Relaxed structures: Zn2SnSe4

One point defect at a time was put into Zn2SnSe4: Se vacancy; Sn vacancy. The perfect cell has 35 atoms. Its lattice was held, and the atoms relaxed.

A neutral Se vacancy in Zn2SnSe4 (I-42m), 35-atom cell, relaxed in HSE06:
34
Lattice="-2.8644 -8.5931 -5.5996 8.5931 -2.8644 5.5996 -8.5931 2.8644 5.5996" pbc="T T T"
Zn -2.911 -5.694 -2.736
Se -4.188 -7.283 -1.346
Se 1.605 -7.242 -1.324
Se -1.507 -4.211 -1.338
Sn -0.003 -5.761 -0.009
Sn -5.675 -5.737 0.002
Se 1.489 -9.984 1.345
Se -1.474 -7.295 1.384
Se 4.191 -7.245 1.394
Se -10.004 -4.174 1.382
Se -4.179 -4.246 1.418
Se 1.498 -4.235 1.402
Se -1.551 -1.465 1.403
Zn -8.268 -5.362 2.512
Zn -0.344 -3.172 2.544
Zn 0.102 -8.642 2.793
Zn -2.87 -5.816 2.814
Zn -5.693 -2.783 2.766
Zn -2.946 0.071 2.816
Zn 2.931 -5.701 2.899
Se -7.041 1.317 4.229
Se -4.366 -7.134 4.255
Se 1.376 -7.094 4.266
Se -1.352 -4.455 4.295
Se 4.317 -4.322 4.323
Se -4.357 -1.354 4.275
Sn 2.553 -2.563 5.335
Sn -2.858 -2.872 5.649
Sn -8.554 2.806 5.589
Se 1.406 -4.364 6.964
Se -1.318 -1.37 6.994
Se -4.354 1.361 7.002
Zn 0.057 -2.94 8.38
Zn -2.884 -0.101 8.477

A neutral Se vacancy in Zn2SnSe4 (I-42m), 35-atom cell, relaxed in PBEsol:
34
Lattice="-2.7967 -8.39 -5.5719 8.39 -2.7967 5.5719 -8.39 2.7967 5.5719" pbc="T T T"
Zn -2.841 -5.559 -2.72
Se -4.05 -7.166 -1.338
Se 1.618 -7.131 -1.292
Se -1.536 -4.036 -1.318
Sn -5.551 -5.605 0.006
Sn -0.006 -5.606 -0.007
Se 1.492 -9.703 1.305
Se -1.5 -7.168 1.362
Se 4.033 -7.138 1.371
Se -4.031 -4.085 1.395
Se 1.538 -4.077 1.391
Se -9.707 -4.007 1.364
Se -1.573 -1.489 1.388
Zn -8.073 -5.264 2.532
Zn -0.29 -3.084 2.572
Zn 0.085 -8.433 2.772
Zn -2.79 -5.658 2.803
Zn -5.574 -2.737 2.757
Zn -2.882 0.065 2.797
Zn 2.862 -5.581 2.875
Se -4.311 -6.899 4.243
Se 1.281 -6.877 4.248
Se -6.824 1.235 4.213
Se -1.251 -4.397 4.298
Se 4.274 -4.275 4.319
Se -4.322 -1.271 4.26
Sn 2.48 -2.509 5.273
Sn -2.795 -2.799 5.626
Sn -8.352 2.746 5.569
Se 1.317 -4.308 6.91
Se -1.23 -1.271 6.944
Se -4.31 1.258 6.962
Zn 0.042 -2.859 8.339
Zn -2.805 -0.087 8.429

A neutral Se vacancy in Zn2SnSe4 (I-42m), 35-atom cell, relaxed in r2SCAN:
34
Lattice="-2.8404 -8.5212 -5.6009 8.5212 -2.8404 5.6009 -8.5212 2.8404 5.6009" pbc="T T T"
Zn -2.886 -5.645 -2.734
Se -4.142 -7.241 -1.358
Se 1.61 -7.196 -1.328
Se -1.514 -4.149 -1.344
Sn -5.632 -5.694 0.003
Sn -0.002 -5.703 -0.009
Se 1.485 -9.888 1.34
Se -1.479 -7.246 1.385
Se 4.138 -7.203 1.401
Se -4.129 -4.195 1.42
Se 1.511 -4.18 1.412
Se -9.901 -4.127 1.397
Se -1.549 -1.474 1.417
Zn -8.197 -5.331 2.527
Zn -0.323 -3.144 2.563
Zn 0.097 -8.568 2.789
Zn -2.843 -5.763 2.814
Zn -5.649 -2.763 2.761
Zn -2.926 0.067 2.811
Zn 2.906 -5.658 2.9
Se -6.965 1.291 4.22
Se -4.342 -7.055 4.252
Se 1.345 -7.022 4.259
Se -1.321 -4.434 4.294
Se 4.294 -4.297 4.323
Se -4.343 -1.327 4.266
Sn 2.518 -2.532 5.319
Sn -2.838 -2.846 5.65
Sn -8.481 2.781 5.593
Se 1.379 -4.337 6.963
Se -1.291 -1.338 6.999
Se -4.336 1.325 7.013
Zn 0.053 -2.91 8.379
Zn -2.856 -0.097 8.48

A neutral Sn vacancy in Zn2SnSe4 (I-42m), 35-atom cell, relaxed in HSE06:
{"group": "I-4", "cell": {"a": 12.81, "c": 11.199}, "sites": [["Se", "8g", 0.0299, 0.4109, 0.3923], ["Se", "8g", 0.035, 0.8432, 0.1275], ["Se", "8g", 0.048, 0.3502, 0.853], ["Se", "8g", 0.0579, 0.8522, 0.6233], ["Se", "8g", 0.2408, 0.2503, 0.117], ["Sn", "8g", 0.1052, 0.1898, 0.7426], ["Zn", "2a", 0, 0, 0], ["Zn", "2b", 0, 0, 0.5], ["Zn", "8g", 0.0924, 0.6978, 0.9925], ["Zn", "8g", 0.0997, 0.6898, 0.5123]]}

A neutral Sn vacancy in Zn2SnSe4 (I-42m), 35-atom cell, relaxed in PBEsol:
{"group": "I-4", "cell": {"a": 12.507, "c": 11.144}, "sites": [["Se", "8g", 0.0288, 0.8413, 0.6281], ["Se", "8g", 0.0308, 0.4078, 0.8868], ["Se", "8g", 0.0458, 0.3557, 0.3529], ["Se", "8g", 0.0649, 0.8541, 0.1243], ["Se", "8g", 0.236, 0.2484, 0.6181], ["Sn", "8g", 0.1041, 0.1894, 0.2431], ["Zn", "2a", 0, 0, 0], ["Zn", "2b", 0, 0, 0.5], ["Zn", "8g", 0.093, 0.6974, 0.4937], ["Zn", "8g", 0.099, 0.6901, 0.0113]]}

A neutral Sn vacancy in Zn2SnSe4 (I-42m), 35-atom cell, relaxed in r2SCAN:
{"group": "I-4", "cell": {"a": 12.703, "c": 11.202}, "sites": [["Se", "8g", 0.0304, 0.4091, 0.8909], ["Se", "8g", 0.033, 0.8425, 0.6268], ["Se", "8g", 0.0473, 0.3513, 0.3538], ["Se", "8g", 0.0607, 0.8528, 0.1227], ["Se", "8g", 0.2397, 0.2498, 0.6167], ["Sn", "8g", 0.1045, 0.1892, 0.2427], ["Zn", "2a", 0, 0, 0], ["Zn", "2b", 0, 0, 0.5], ["Zn", "8g", 0.0928, 0.6974, 0.4929], ["Zn", "8g", 0.0995, 0.6897, 0.012]]}
